Relaxed structures from a DFT study of the aqueous cleavage of the Si-O bond of SiF2-O in the ring SiF2O(SiH2O)4 (a cluster model of SiO2) by HF2⁻; 3 further explicit waters

They can include metastable forms and fragments. Learned potentials proposed many of the starting structures.

The reactants' complex (4 F, 15 H, 8 O and 5 Si atoms, charge -1, singlet), relaxed in B3LYP-D4 in a continuum of water:
32
pbc="F F F"
F 0.793 -4.075 -1.797
Si 0.871 -2.501 -1.486
F 2.397 -2.167 -1.809
O -0.132 -1.824 -2.526
Si -1.002 -0.563 -3.122
O -2.118 -0.103 -2.022
Si -3.076 -0.467 -0.749
O -2.465 0.263 0.589
Si -1.782 -0.006 2.059
O -0.239 -0.501 1.869
Si 0.865 -1.648 1.52
O 0.529 -2.358 0.07
F 3.322 0.865 -0.688
F 1.146 0.179 -0.955
O 3.364 1.997 1.838
O -0.322 2.272 -0.323
O 0.796 3.102 2.029
H -0.133 0.579 -3.444
H -1.695 -1.077 -4.319
H -3.1 -1.93 -0.538
H -4.415 0.091 -1.007
H -2.553 -1.05 2.767
H -1.769 1.276 2.785
H 2.204 -1.043 1.495
H 0.762 -2.722 2.527
H 2.31 0.53 -0.823
H 3.374 1.59 0.947
H 2.461 2.377 1.924
H 0.202 1.47 -0.576
H -1.223 1.939 -0.188
H 0.285 2.706 2.752
H 0.345 2.798 1.201

The products' complex (4 F, 15 H, 8 O and 5 Si atoms, charge -1, singlet), relaxed in B3LYP-D4 in a continuum of water:
32
pbc="F F F"
F -0.014 2.627 -0.789
Si -1.16 1.42 -1.153
F -2.357 0.264 -1.454
O 0.018 0.484 -1.83
Si 0.093 -0.714 -2.945
O -0.578 -2.114 -2.425
Si -1.943 -2.896 -1.974
O -2.167 -2.782 -0.358
Si -1.622 -2.188 1.066
O -0.155 -1.508 0.867
Si 1.48 -1.495 0.836
O 2.036 -0.118 1.529
F -1.972 2.5 -2.072
F -1.545 1.371 0.441
O 0.052 1.432 2.829
O 1.72 3.614 2.502
O 2.469 2.152 0.265
H 1.518 -0.981 -3.206
H -0.614 -0.278 -4.17
H -1.761 -4.323 -2.308
H -3.118 -2.332 -2.668
H -2.565 -1.167 1.557
H -1.517 -3.319 2.015
H 1.94 -1.595 -0.564
H 1.971 -2.626 1.653
H 2.355 2.743 1.047
H -0.571 1.488 2.082
H 1.083 2.89 2.721
H 2.327 3.654 3.257
H 0.729 0.798 2.509
H 2.224 0.706 0.981
H 1.643 2.294 -0.241

An intermediate (4 F, 15 H, 8 O and 5 Si atoms, charge -1, singlet), relaxed in B3LYP-D4 in a continuum of water:
32
pbc="F F F"
F 1.908 -0.906 -3.154
Si 1.071 -0.374 -1.853
F 1.7 -1.684 -0.947
O 1.782 0.738 -0.862
Si 2.324 0.96 0.654
O 1.032 0.949 1.686
Si 0.256 -0.058 2.732
O 0.571 -1.607 2.326
Si 0.15 -3.027 1.63
O -0.875 -2.764 0.383
Si -1.064 -2.427 -1.208
O -0.486 -0.932 -1.595
F 0.441 0.892 -2.822
F -3.761 -0.289 0.869
O -2.387 0.938 -0.721
O 0.328 3.472 -1.891
O -0.91 2.844 0.479
H 2.926 2.304 0.719
H 3.278 -0.091 1.063
H -1.187 0.229 2.628
H 0.773 0.174 4.094
H 1.379 -3.701 1.172
H -0.577 -3.839 2.626
H -2.514 -2.389 -1.469
H -0.387 -3.456 -2.022
H -1.712 0.344 -1.114
H -1.867 1.648 -0.251
H -3.178 0.215 0.217
H 0.439 2.562 -2.239
H 1.23 3.811 -1.792
H -0.416 3.146 -0.323
H -0.266 2.317 0.986

An intermediate (4 F, 15 H, 8 O and 5 Si atoms, charge -1, singlet), relaxed in B3LYP-D4 in a continuum of water:
32
pbc="F F F"
F -0.089 -1.131 -3.104
Si 0.818 -0.314 -1.905
F -0.434 0.864 -1.782
O 1.721 0.525 -0.635
Si 1.365 1.91 0.12
O -0.054 1.83 0.996
Si -1.609 2.317 0.749
O -2.589 1.065 0.368
Si -3.342 0.281 -0.862
O -2.686 -1.193 -1.106
Si -1.403 -2.158 -0.747
O -0.003 -1.328 -0.647
F 2.059 -1.473 -2.015
F 1.571 0.622 -3.119
O 0.341 -0.012 3.091
O 1.271 -1.792 1.469
O 3.559 -0.896 0.688
H 2.426 2.152 1.122
H 1.244 3.062 -0.8
H -2.088 2.858 2.035
H -1.637 3.33 -0.326
H -3.277 1.085 -2.098
H -4.746 0.073 -0.449
H -1.626 -2.742 0.597
H -1.386 -3.232 -1.761
H 2.237 -1.531 1.266
H 0.745 -1.591 0.58
H 3.025 -0.351 0.049
H 0.915 -1.131 2.161
H -0.511 -0.272 3.475
H 4.055 -1.528 0.145
H 0.129 0.699 2.446

An intermediate (4 F, 15 H, 8 O and 5 Si atoms, charge -1, singlet), relaxed in B3LYP-D4 in a continuum of water:
32
pbc="F F F"
F -1.801 -0.644 0.594
Si -1.746 1.064 0.604
F -3.378 1.171 0.209
O -1.197 1.058 -1.05
Si -1.057 -0.173 -2.096
O 0.024 -1.335 -1.593
Si -0.079 -2.785 -0.818
O 0.405 -2.678 0.741
Si -0.089 -2.577 2.3
O 0.233 -1.095 2.914
Si 0.714 0.431 2.601
O 0.103 0.937 1.133
F -1.573 2.742 0.661
F -2.071 1.026 2.269
O 0.093 3.274 -1.976
O 1.86 1.895 -0.383
O 2.648 -0.279 -1.838
H -2.348 -0.852 -2.343
H -0.496 0.376 -3.347
H 0.866 -3.692 -1.496
H -1.47 -3.279 -0.886
H 0.704 -3.55 3.079
H -1.531 -2.863 2.408
H 2.181 0.476 2.428
H 0.274 1.296 3.705
H 2.213 1.15 -0.933
H -0.207 4.102 -1.572
H -0.517 2.579 -1.628
H 1.371 2.483 -1.008
H 1.791 -0.75 -1.791
H 0.812 1.329 0.459
H 3.268 -0.838 -1.345

An intermediate (4 F, 15 H, 8 O and 5 Si atoms, charge -1, singlet), relaxed in B3LYP-D4 in a continuum of water:
32
pbc="F F F"
F 1.4 -1.981 1.099
Si 1.736 -0.5 0.341
F 2.112 1.061 -0.205
O 1.466 -1.137 -1.225
Si 1.182 -0.631 -2.726
O -0.377 -0.113 -2.922
Si -1.917 -0.555 -2.605
O -1.957 -2.047 -1.929
Si -1.767 -2.951 -0.574
O -1.735 -1.997 0.749
Si -1.128 -0.649 1.475
O 0.085 0.03 0.627
F -0.012 3.97 1.206
F 3.391 -0.883 0.36
O -0.525 2.364 -0.489
O 0.846 2.261 3.147
O 2.112 0.174 2.167
H 2.035 0.51 -3.131
H 1.392 -1.776 -3.643
H -2.668 -0.616 -3.875
H -2.514 0.422 -1.67
H -0.513 -3.72 -0.695
H -2.934 -3.847 -0.456
H -0.724 -1.031 2.843
H -2.221 0.348 1.523
H -0.271 1.471 -0.111
H -0.257 3.29 0.457
H -1.48 2.319 -0.655
H 0.512 2.901 2.48
H 0.062 1.977 3.642
H 3.056 0.344 2.306
H 1.614 0.988 2.487
